Relaxed structures from a DFT study of an O vacancy near the interface of amorphous HfO2 on amorphous InGaZn4O7

They can include metastable forms and reference structures, such as a clean host or a free molecule. Learned potentials proposed many of the starting structures, and made any amorphous part.

A periodic cell (Ga11Hf40In11O156Zn44, charge +1, net moment 1 μB), relaxed in r2SCAN:
262
Lattice="11 0 0 0 11 0 0 0 26.5684" pbc="T T T"
O 4.369 8.568 0.201
O 10.947 7.106 0.595
In 1.483 2.459 0.848
O 2.872 6.438 0.792
O 9.712 9.495 0.845
O 6.791 8.908 0.928
Zn 0.198 10.731 1.032
Zn 7.397 7.047 1.113
O 6.24 5.492 1.323
Zn 5.89 1.755 1.429
O 1.156 4.414 1.436
Zn 2.862 8.351 1.514
In 7.978 10.488 1.577
O 5.165 10.926 1.576
O 1.852 9.935 1.68
O 10.873 1.507 1.992
Zn 4.509 5.95 1.972
Zn 10.156 8.011 2.141
Zn 3.345 0.033 2.265
O 7.793 1.381 2.384
Zn 5.554 9.066 2.506
O 2.614 1.879 2.555
O 5.405 3.226 2.567
O 8.944 4.038 2.682
Zn 6.973 4.298 2.703
Ga 9.328 2.275 2.79
Zn 1.718 5.534 2.785
O 8.551 7.11 2.783
O 4.289 7.693 2.915
O 3.465 5.285 3.609
O 7.118 9.831 3.587
Zn 0.994 1.673 3.674
In 3.82 3.118 3.839
O 10.322 9.034 3.948
O 0.346 6.217 3.972
O 4.042 10.532 4.096
In 9.174 5.535 4.168
Zn 8.218 8.455 4.32
Zn 5.888 0.152 4.375
O 10.072 1.797 4.5
O 7.175 4.845 4.625
Ga 3.714 6.956 4.643
O 2.267 8.281 4.597
Ga 0.486 7.876 4.826
Zn 10.259 10.834 4.776
O 5.202 1.971 5.016
O 1.932 3.082 5.072
O 1.303 0.19 5.159
Ga 2.774 9.962 5.233
Zn 6.535 3.279 5.458
Zn 1.089 4.908 5.56
O 8.482 7.086 5.645
O 5.18 7.356 5.695
O 10.191 4.695 5.97
O 2.602 6.023 6.148
Zn 6.604 6.073 6.117
Zn 9.688 2.809 6.226
Ga 1.595 1.703 6.297
O 9.206 10.532 6.344
O 6.134 10.758 6.372
O 0.295 7.801 6.672
Zn 4.89 1.286 6.795
O 7.825 2.364 6.769
O 5.417 4.398 6.812
Zn 5.454 8.935 6.754
Ga 7.769 0.456 7
O 3.221 9.387 6.992
O 3.022 1.121 7.254
Zn 3.687 4.927 7.324
O 0.222 2.097 7.436
In 9.525 6.486 7.381
Zn 2.213 7.579 7.401
Zn 10.31 9.405 7.416
O 7.619 5.556 7.944
In 6.648 3.66 8.423
O 6.343 8.348 8.388
Ga 2.674 10.642 8.403
O 5.264 2.051 8.539
O 0.811 10.193 8.486
Zn 0.58 3.805 8.709
O 7.644 0.279 8.796
O 2.567 4.168 8.772
O 10.701 5.501 8.764
O 9.411 8.329 8.799
O 3.273 7.179 8.987
Ga 0.269 1.016 9.255
Zn 3.399 2.464 9.26
Zn 4.637 8.459 9.511
In 6.737 6.503 9.615
O 4.129 10.341 9.59
Zn 5.755 0.626 9.742
O 2.084 1.027 9.767
In 7.7 9.385 9.836
O 10.592 2.623 9.883
O 5.292 4.966 9.956
O 10.033 0.066 10.303
In 10.895 9.14 10.342
Zn 8.369 1.446 10.395
O 7.393 3.203 10.419
In 3.237 5.612 10.384
Ga 10.322 6.019 10.469
O 8.453 6.196 10.873
O 0.606 7.275 10.873
O 6.063 8.064 10.885
O 4.143 2.171 11.075
O 6.956 0.062 11.157
Zn 5.605 3.475 11.365
In 3.297 0.092 11.524
O 8.97 8.961 11.517
Zn 8.468 4.34 11.651
O 10.46 4.661 11.738
Zn 10.791 2.69 11.791
O 1.56 9.86 11.78
O 2.294 4.658 12.018
O 3.72 6.94 12.109
Zn 2.069 8.017 12.088
Zn 9.344 10.755 12.239
O 9.086 1.708 12.334
Zn 2.763 2.755 12.399
Zn 8.298 7.453 12.542
Ga 5.152 8.029 12.604
O 4.686 9.825 12.559
O 1.036 1.897 12.998
Zn 6.351 10.861 12.973
Zn 0.58 5.498 13.109
O 5.152 4.098 13.159
O 6.551 7.095 13.423
O 3.687 1.016 13.469
O 8.191 4.189 13.578
Zn 3.507 5.234 13.55
O 1.364 7.21 13.698
Zn 1 10.985 13.717
O 6.533 1.692 13.816
O 10.198 10.066 13.849
Ga 8.262 2.356 13.89
O 9.539 6.735 13.885
Zn 6.485 5.158 13.987
Zn 10.729 8.21 14.296
O 7.152 9.648 14.29
O 2.959 3.312 14.382
Zn 4.055 10.339 14.591
Hf 4.796 2.307 14.685
O 10.94 4.343 14.661
O 4.513 8.29 14.691
O 2.144 9.808 14.841
Hf 1.162 2.785 15.012
O 9.297 1.578 15.199
Hf 9.271 5.328 15.347
O 3.092 5.843 15.398
Hf 2.552 7.792 15.362
Hf 8.737 10.391 15.367
Hf 6.507 7.905 15.52
O 0.976 0.954 15.644
O 7.257 5.957 15.632
O 4.751 0.745 16.018
O 5.111 3.837 16.027
O 0.627 7.956 16.116
O 8.463 8.404 16.111
O 8.197 3.816 16.24
O 7.531 0.496 16.563
O 10.259 10.044 16.596
O 1.871 3.396 16.835
Hf 1.309 10.334 16.872
O 5.324 6.575 17.008
O 5.86 9.126 17.011
Hf 3.409 4.741 17.094
O 9.797 6.068 17.148
O 2.89 8.81 17.145
Hf 8.733 2.113 17.222
Hf 6.59 4.74 17.379
Hf 10.09 8.077 17.443
Hf 5.827 0.098 17.663
O 1.946 0.737 18.101
O 10.247 3.546 18.067
Hf 4.442 7.946 18.18
O 10.131 1.054 18.308
O 7.222 2.87 18.323
O 2.96 6.268 18.362
Hf 0.905 2.343 18.523
O 4.865 4.283 18.498
O 0.335 9.404 18.623
O 7.656 5.837 18.76
O 8.748 8.662 18.926
O 7.457 0.27 19.024
O 4.7 9.897 18.958
O 5.078 1.5 19.219
Hf 9.542 5.131 19.193
O 2.277 3.806 19.29
O 0.281 6.857 19.359
Hf 9.331 10.615 19.559
O 5.588 7.428 19.841
Hf 4.164 3.234 20.08
Hf 1.818 5.671 20.127
Hf 7.173 1.975 20.31
Hf 7.627 7.682 20.289
O 8.623 3.626 20.374
Hf 1.03 8.756 20.371
O 0.595 1.991 20.52
O 2.364 10.304 20.543
Hf 4.326 10.961 20.56
O 2.696 7.565 20.712
O 10.91 4.68 20.754
O 8.945 1.102 20.861
O 8.947 6.399 20.948
O 5.874 3.405 21.114
O 10.841 10.319 21.051
O 3.304 1.664 21.175
O 3.578 5.021 21.219
O 8.308 9.499 21.297
O 6.13 0.505 21.445
Hf 9.974 2.723 21.566
Hf 4.658 7.342 21.686
Hf 1.56 0.704 21.818
O 4.671 9.419 21.897
O 10.923 7.961 22.082
O 6.676 7.956 22.175
O 1.378 5.904 22.36
Hf 10.19 5.873 22.47
O 7.838 2.505 22.686
O 5.721 5.858 22.693
Hf 6.545 10.015 22.72
Hf 9.835 9.839 22.831
O 10.825 1.121 22.948
O 1.728 3.246 22.981
Hf 6.521 4.035 22.974
O 1.66 9.692 22.979
O 10.276 3.908 23.201
Hf 2.958 4.665 23.163
O 8.254 5.456 23.447
O 3.554 7.226 23.409
Hf 1.532 7.704 23.443
O 4.61 3.444 23.644
O 8.244 10.842 23.584
O 2.366 0.97 23.764
O 8.816 8.223 23.791
Hf 7.074 7.042 24.106
O 5.694 0.553 24.248
Hf 0.515 2.435 24.477
O 10.972 6.686 24.519
O 6.022 8.856 24.533
Hf 7.734 1.475 24.659
O 10.782 9.627 24.702
Hf 4.048 1.844 24.852
Zn 9.097 4.104 24.882
O 2.486 5.6 24.941
O 7.152 3.541 24.98
Hf 1.835 10.402 24.957
O 9.523 2.045 25.114
O 5.566 6.097 25.307
O 2.136 8.383 25.29
Hf 3.868 7.117 25.525
O 2.367 2.86 25.595
Hf 9.841 8.07 25.627
O 10.93 4.076 25.709
O 3.64 10.976 25.782
O 8.195 6.952 25.908
O 0.818 0.82 26.043
Hf 5.531 10.138 26.081
O 7.231 0.379 26.349
Zn 5.892 4.356 26.274
Hf 1.009 5.607 26.343
O 5.074 2.566 26.394

A periodic cell (Ga11Hf40In11O156Zn44), relaxed in r2SCAN:
262
Lattice="11 0 0 0 11 0 0 0 26.5684" pbc="T T T"
O 4.366 8.571 0.177
O 10.942 7.099 0.58
O 2.888 6.424 0.752
O 9.702 9.486 0.83
In 1.476 2.456 0.853
O 6.769 8.908 0.938
Zn 0.179 10.732 1.038
Zn 7.371 7.049 1.112
O 6.221 5.49 1.317
O 1.161 4.415 1.431
Zn 5.868 1.77 1.455
Zn 2.869 8.339 1.519
O 5.167 10.939 1.541
O 1.867 9.941 1.592
In 7.972 10.481 1.582
O 10.855 1.508 1.99
Zn 4.487 5.926 1.992
Zn 10.135 7.991 2.132
Zn 3.34 0.046 2.226
O 7.767 1.387 2.367
Zn 5.529 9.081 2.533
O 2.6 1.879 2.56
O 5.36 3.247 2.564
O 8.925 4.038 2.669
Zn 6.949 4.294 2.709
Ga 9.305 2.274 2.792
Zn 1.671 5.476 2.844
O 8.527 7.098 2.769
O 4.265 7.689 2.898
O 3.434 5.289 3.62
O 7.115 9.84 3.577
Zn 0.973 1.69 3.685
In 3.796 3.126 3.871
O 0.291 6.234 3.936
O 10.284 9.056 3.913
O 4.074 10.52 4.032
In 9.154 5.526 4.171
Zn 8.186 8.436 4.302
Zn 5.906 0.182 4.371
O 10.046 1.798 4.501
O 2.234 8.319 4.533
O 7.158 4.825 4.622
Ga 3.668 6.97 4.66
Ga 0.462 7.894 4.777
Zn 10.257 10.832 4.783
O 5.189 1.976 5.027
O 1.895 3.093 5.078
O 1.317 0.197 5.159
Ga 2.8 9.974 5.183
Zn 6.497 3.299 5.508
Zn 1.097 4.947 5.627
O 8.42 7.075 5.633
O 5.183 7.36 5.643
O 10.19 4.704 5.983
Zn 6.585 6.073 6.109
Zn 9.676 2.824 6.225
O 2.562 6.123 6.158
Ga 1.603 1.71 6.306
O 9.309 10.588 6.429
O 6.182 10.763 6.352
O 0.203 7.765 6.591
Zn 5.451 8.936 6.716
Zn 4.898 1.254 6.797
O 7.821 2.373 6.786
O 5.385 4.456 6.857
O 3.348 9.412 6.908
Ga 7.804 0.465 7.002
O 3.024 1.108 7.265
In 9.499 6.497 7.365
O 0.212 2.076 7.458
Zn 3.738 5.244 7.459
Zn 2.079 7.733 7.486
Zn 10.378 9.39 7.45
O 7.639 5.532 7.962
In 6.628 3.653 8.43
O 6.363 8.333 8.351
Ga 2.691 10.57 8.38
O 5.261 2.025 8.547
O 1.137 9.512 8.498
Zn 0.64 3.93 8.709
O 7.632 0.27 8.798
O 2.594 4.178 8.797
O 10.725 5.592 8.772
O 3.394 7.015 8.84
O 9.418 8.319 8.8
Zn 3.369 2.425 9.187
Ga 0.225 1.22 9.255
Zn 4.651 8.407 9.434
In 6.744 6.486 9.607
O 4.132 10.291 9.596
Zn 5.753 0.546 9.685
O 2.009 0.925 9.661
In 7.736 9.357 9.796
O 10.637 2.793 9.929
O 5.301 4.953 10.003
O 10.102 0.063 10.133
In 10.986 9.133 10.313
Zn 8.289 1.421 10.417
O 7.379 3.192 10.447
In 3.245 5.588 10.42
Ga 10.328 6.052 10.487
O 8.456 6.226 10.888
O 0.642 7.263 10.937
O 6.07 8.067 10.854
O 4.049 2.156 11.046
O 6.945 0.035 11.149
Zn 5.564 3.429 11.353
In 3.323 0.076 11.518
O 9.028 8.991 11.492
Zn 8.456 4.362 11.632
Zn 10.788 2.76 11.837
O 10.44 4.713 11.784
O 1.575 9.89 11.847
O 2.286 4.665 12.074
O 3.723 6.948 12.104
Zn 2.085 8.036 12.135
Zn 9.414 10.751 12.202
O 9.113 1.676 12.302
Zn 2.74 2.746 12.412
Zn 8.324 7.488 12.535
Ga 5.177 8.02 12.555
O 4.694 9.808 12.584
O 1.019 1.904 13.016
Zn 6.367 10.843 12.967
Zn 0.606 5.519 13.121
O 5.153 4.073 13.168
O 6.561 7.101 13.407
O 3.702 1.011 13.47
O 8.202 4.173 13.57
Zn 3.516 5.21 13.586
O 1.38 7.224 13.74
Zn 1.027 10.972 13.714
O 6.545 1.677 13.805
Ga 8.272 2.34 13.861
Zn 6.498 5.158 13.95
O 9.535 6.76 13.902
O 10.208 10.07 13.856
Zn 10.742 8.219 14.314
O 7.159 9.638 14.292
O 2.961 3.291 14.406
Zn 4.071 10.33 14.597
Hf 4.806 2.298 14.684
O 10.947 4.351 14.672
O 4.517 8.281 14.729
O 2.162 9.809 14.873
Hf 1.156 2.779 15.022
O 9.302 1.583 15.186
Hf 9.271 5.33 15.338
O 3.095 5.833 15.419
Hf 2.572 7.79 15.393
Hf 8.742 10.389 15.364
Hf 6.507 7.9 15.516
O 7.25 5.949 15.613
O 0.973 0.948 15.653
O 4.766 0.738 16.022
O 5.109 3.825 16.038
O 0.638 7.982 16.142
O 8.464 8.403 16.114
O 8.202 3.821 16.245
O 7.539 0.498 16.559
O 10.251 10.05 16.608
O 1.868 3.386 16.845
Hf 1.305 10.328 16.877
O 5.341 6.573 17.017
O 5.874 9.123 17.019
Hf 3.41 4.721 17.107
O 9.801 6.07 17.139
Hf 8.739 2.116 17.216
O 2.892 8.809 17.179
Hf 6.594 4.74 17.373
Hf 10.084 8.077 17.445
Hf 5.839 0.094 17.667
O 1.948 0.729 18.108
O 10.255 3.546 18.061
Hf 4.457 7.945 18.187
O 10.135 1.059 18.31
O 7.228 2.863 18.321
O 2.969 6.261 18.361
Hf 0.908 2.336 18.527
O 4.875 4.282 18.506
O 0.319 9.411 18.636
O 7.665 5.832 18.755
O 8.745 8.662 18.925
O 7.466 0.267 19.024
O 4.715 9.894 18.966
O 5.082 1.497 19.219
Hf 9.55 5.128 19.189
O 2.289 3.803 19.285
O 0.286 6.857 19.353
Hf 9.343 10.611 19.559
O 5.598 7.422 19.843
Hf 4.172 3.232 20.084
Hf 1.824 5.67 20.124
Hf 7.183 1.974 20.31
Hf 7.634 7.681 20.293
O 8.633 3.624 20.367
Hf 1.038 8.756 20.373
O 0.604 1.99 20.523
O 2.371 10.303 20.55
Hf 4.334 10.961 20.564
O 10.918 4.677 20.746
O 2.707 7.564 20.703
O 8.955 1.101 20.857
O 8.955 6.397 20.946
O 5.883 3.404 21.114
O 10.851 10.322 21.055
O 3.312 1.662 21.181
O 3.582 5.018 21.215
O 8.319 9.498 21.292
O 6.138 0.505 21.442
Hf 9.981 2.724 21.567
Hf 4.665 7.343 21.686
Hf 1.566 0.703 21.828
O 4.679 9.421 21.897
O 10.934 7.962 22.074
O 6.682 7.959 22.171
O 1.385 5.902 22.347
Hf 10.195 5.875 22.474
O 7.848 2.511 22.675
O 5.732 5.857 22.678
Hf 6.556 10.016 22.721
Hf 9.846 9.84 22.834
O 10.827 1.123 22.947
O 1.729 3.235 22.974
Hf 6.529 4.035 22.976
O 1.663 9.691 22.989
O 10.282 3.913 23.196
Hf 2.956 4.656 23.157
O 8.26 5.457 23.447
O 3.563 7.232 23.404
Hf 1.539 7.698 23.444
O 4.613 3.444 23.639
O 8.254 10.851 23.57
O 2.36 0.967 23.773
O 8.823 8.224 23.781
Hf 7.078 7.045 24.104
O 5.704 0.558 24.238
Hf 0.523 2.429 24.483
O 10.968 6.686 24.504
O 6.043 8.861 24.524
Hf 7.737 1.471 24.664
O 10.78 9.631 24.705
Hf 4.053 1.843 24.853
Zn 9.107 4.102 24.881
O 2.473 5.604 24.912
O 7.161 3.541 24.977
Hf 1.838 10.396 24.976
O 9.527 2.049 25.108
O 5.572 6.091 25.29
O 2.129 8.372 25.289
Hf 3.87 7.109 25.525
O 2.377 2.86 25.6
Hf 9.839 8.071 25.626
O 10.943 4.076 25.703
O 3.649 10.978 25.769
O 8.187 6.965 25.907
O 0.812 0.825 26.037
Hf 5.539 10.136 26.083
O 7.263 0.348 26.325
Zn 5.9 4.355 26.277
Hf 1.022 5.61 26.347
O 5.094 2.557 26.383

A periodic cell (Ga11Hf40In11O156Zn44, charge +2), relaxed in HSE06:
262
Lattice="11 0 0 0 11 0 0 0 26.5684" pbc="T T T"
O 4.36 8.546 0.195
O 10.934 7.097 0.586
In 1.477 2.457 0.835
O 2.838 6.441 0.809
O 6.779 8.888 0.935
O 9.698 9.492 0.858
Zn 0.189 10.731 1.024
Zn 7.384 7.021 1.099
O 6.218 5.473 1.332
Zn 5.89 1.73 1.405
O 1.137 4.402 1.416
Zn 2.846 8.36 1.487
In 7.956 10.468 1.562
O 5.147 10.906 1.571
O 1.838 9.936 1.692
O 10.879 1.515 1.991
Zn 4.497 5.973 1.968
Zn 10.127 7.994 2.128
Zn 3.331 0.041 2.26
O 7.819 1.347 2.366
O 2.609 1.892 2.539
Zn 5.539 9.061 2.499
O 5.42 3.174 2.584
O 8.927 4.019 2.712
Zn 6.954 4.289 2.719
Zn 1.723 5.557 2.727
Ga 9.328 2.261 2.78
O 8.543 7.082 2.79
O 4.264 7.694 2.929
O 3.454 5.263 3.588
O 7.096 9.819 3.592
Zn 0.991 1.683 3.665
In 3.816 3.11 3.814
O 0.344 6.218 3.944
O 10.301 9.029 3.956
O 4.01 10.559 4.107
In 9.161 5.519 4.171
Zn 8.208 8.435 4.301
Zn 5.855 0.13 4.4
O 10.065 1.789 4.492
O 7.164 4.838 4.643
Ga 3.695 6.94 4.641
O 2.248 8.286 4.618
Ga 0.469 7.866 4.807
Zn 10.246 10.833 4.782
O 5.176 2.001 5.037
O 1.924 3.055 5.048
O 1.286 0.19 5.158
Ga 2.75 9.967 5.23
Zn 6.5 3.303 5.513
Zn 1.101 4.89 5.515
O 8.478 7.068 5.648
O 5.151 7.349 5.707
O 10.198 4.687 5.943
O 2.587 6.015 6.092
Zn 6.592 6.076 6.122
Zn 9.682 2.801 6.221
Ga 1.594 1.697 6.288
O 9.194 10.558 6.354
O 6.106 10.75 6.386
O 0.262 7.808 6.65
Zn 4.876 1.299 6.801
O 7.815 2.356 6.78
Zn 5.388 8.912 6.827
O 5.408 4.444 6.887
Ga 7.74 0.453 7.002
O 3.19 9.392 6.991
O 3.013 1.097 7.236
Zn 2.186 7.592 7.321
O 0.235 2.109 7.428
In 9.516 6.477 7.37
Zn 10.284 9.407 7.414
Zn 3.76 5.236 7.481
O 7.633 5.558 7.977
Ga 2.666 10.642 8.41
In 6.614 3.688 8.464
O 6.253 8.327 8.456
O 0.801 10.191 8.488
O 5.264 2.048 8.553
Zn 0.631 3.858 8.743
O 10.708 5.534 8.742
O 3.407 6.947 8.733
O 7.602 0.242 8.788
O 2.592 4.194 8.84
O 9.371 8.34 8.784
Ga 0.282 1.056 9.235
Zn 3.405 2.479 9.255
In 6.778 6.53 9.63
O 4.092 10.278 9.616
Zn 5.731 0.565 9.701
O 2.098 1.028 9.735
Zn 4.562 8.352 9.687
O 10.656 2.663 9.88
In 7.687 9.39 9.856
O 5.341 4.999 10.018
O 10.019 0.124 10.259
In 10.859 9.198 10.305
Zn 8.325 1.433 10.412
O 7.401 3.213 10.418
In 3.279 5.622 10.401
Ga 10.353 6.072 10.445
O 0.623 7.356 10.779
O 8.499 6.202 10.861
O 6.27 8.098 10.951
O 6.943 0.092 11.148
O 4.114 2.201 11.085
Zn 5.608 3.462 11.394
In 3.305 0.121 11.533
O 3.755 7.42 11.51
O 9.016 9.001 11.501
Zn 8.532 4.357 11.625
O 10.545 4.708 11.701
Zn 10.789 2.705 11.784
O 1.522 9.978 11.808
Zn 2.022 8.111 12.043
O 2.456 4.796 12.136
Zn 9.396 10.782 12.24
O 9.092 1.725 12.332
Zn 2.769 2.793 12.426
Zn 8.284 7.486 12.514
Ga 5.17 8.09 12.584
O 4.718 9.887 12.578
O 1.044 1.949 12.992
Zn 6.379 10.897 12.978
Zn 0.597 5.522 13.13
O 5.164 4.078 13.209
O 6.526 7.083 13.402
O 3.696 1.039 13.463
O 8.218 4.192 13.543
O 1.425 7.238 13.644
Zn 1.016 10.98 13.707
O 6.552 1.703 13.843
Zn 3.52 5.057 13.812
Ga 8.275 2.371 13.896
O 9.544 6.744 13.865
O 10.196 10.072 13.857
Zn 6.527 5.161 13.952
Zn 10.736 8.21 14.281
O 7.163 9.636 14.273
O 2.936 3.249 14.441
O 4.484 8.204 14.585
Zn 4.045 10.337 14.574
Hf 4.803 2.279 14.718
O 10.936 4.357 14.651
O 2.162 9.799 14.854
Hf 1.109 2.758 15.024
O 9.307 1.59 15.201
Hf 9.267 5.34 15.346
Hf 2.546 7.781 15.361
Hf 8.736 10.379 15.373
O 3.023 5.822 15.51
Hf 6.508 7.894 15.497
O 0.958 0.918 15.613
O 7.258 5.952 15.614
O 4.752 0.714 16.012
O 5.051 3.823 16.063
O 0.613 7.946 16.083
O 8.455 8.395 16.102
O 8.183 3.818 16.22
O 7.534 0.492 16.559
O 10.252 10.027 16.599
O 1.806 3.363 16.839
Hf 1.303 10.317 16.865
O 5.35 6.583 16.998
O 5.826 9.128 16.955
O 9.797 6.062 17.149
O 2.893 8.78 17.135
Hf 8.726 2.119 17.217
Hf 3.351 4.688 17.203
Hf 6.569 4.735 17.368
Hf 10.085 8.07 17.439
Hf 5.832 0.083 17.66
O 1.923 0.73 18.08
O 10.224 3.529 18.058
Hf 4.457 7.933 18.167
O 10.116 1.045 18.305
O 7.211 2.86 18.309
O 2.982 6.275 18.418
Hf 0.877 2.323 18.525
O 4.868 4.274 18.526
O 0.34 9.381 18.606
O 7.645 5.818 18.752
O 8.747 8.646 18.922
O 4.719 9.876 18.95
O 7.448 0.253 19.019
O 5.073 1.481 19.217
O 2.299 3.818 19.228
Hf 9.515 5.105 19.199
O 0.301 6.86 19.378
Hf 9.318 10.601 19.556
O 5.583 7.423 19.848
Hf 4.16 3.216 20.1
Hf 1.81 5.665 20.153
Hf 7.162 1.956 20.3
Hf 7.625 7.67 20.292
O 8.616 3.602 20.368
Hf 1.02 8.739 20.366
O 0.594 1.986 20.52
O 2.363 10.286 20.536
Hf 4.323 10.941 20.55
O 10.902 4.665 20.742
O 2.663 7.544 20.787
O 8.933 1.086 20.853
O 8.941 6.379 20.938
O 10.831 10.3 21.038
O 5.871 3.381 21.117
O 3.297 1.639 21.162
O 3.552 4.972 21.232
O 8.306 9.482 21.289
O 6.119 0.486 21.437
Hf 9.963 2.699 21.566
Hf 4.66 7.339 21.694
Hf 1.553 0.683 21.811
O 4.667 9.406 21.898
O 10.915 7.941 22.078
O 6.673 7.948 22.175
O 1.361 5.871 22.374
Hf 10.181 5.854 22.465
O 7.83 2.488 22.686
O 5.724 5.848 22.692
Hf 6.537 10.005 22.72
Hf 9.832 9.816 22.825
O 10.822 1.107 22.937
O 1.719 3.223 22.99
Hf 6.516 4.021 22.971
O 1.63 9.683 22.966
O 10.266 3.892 23.186
Hf 2.945 4.641 23.177
O 8.249 5.443 23.444
O 3.55 7.186 23.413
Hf 1.534 7.689 23.416
O 4.602 3.432 23.643
O 8.239 10.819 23.58
O 2.364 0.946 23.752
O 8.815 8.207 23.787
Hf 7.071 7.03 24.104
O 5.694 0.536 24.244
Hf 0.505 2.416 24.472
O 10.976 6.681 24.514
O 6.017 8.842 24.527
Hf 7.727 1.456 24.647
O 10.774 9.618 24.703
Hf 4.04 1.825 24.846
Zn 9.086 4.077 24.866
Hf 1.825 10.389 24.939
O 7.141 3.52 24.97
O 2.49 5.575 24.962
O 9.512 2.029 25.106
O 5.56 6.092 25.31
O 2.139 8.373 25.261
Hf 3.853 7.098 25.518
O 2.36 2.833 25.59
Hf 9.839 8.06 25.615
O 10.923 4.06 25.692
O 3.635 10.956 25.764
O 8.194 6.947 25.904
O 0.819 0.807 26.038
Hf 5.52 10.119 26.075
O 7.21 0.365 26.347
Zn 5.878 4.342 26.26
Hf 0.985 5.594 26.324
O 5.06 2.553 26.387
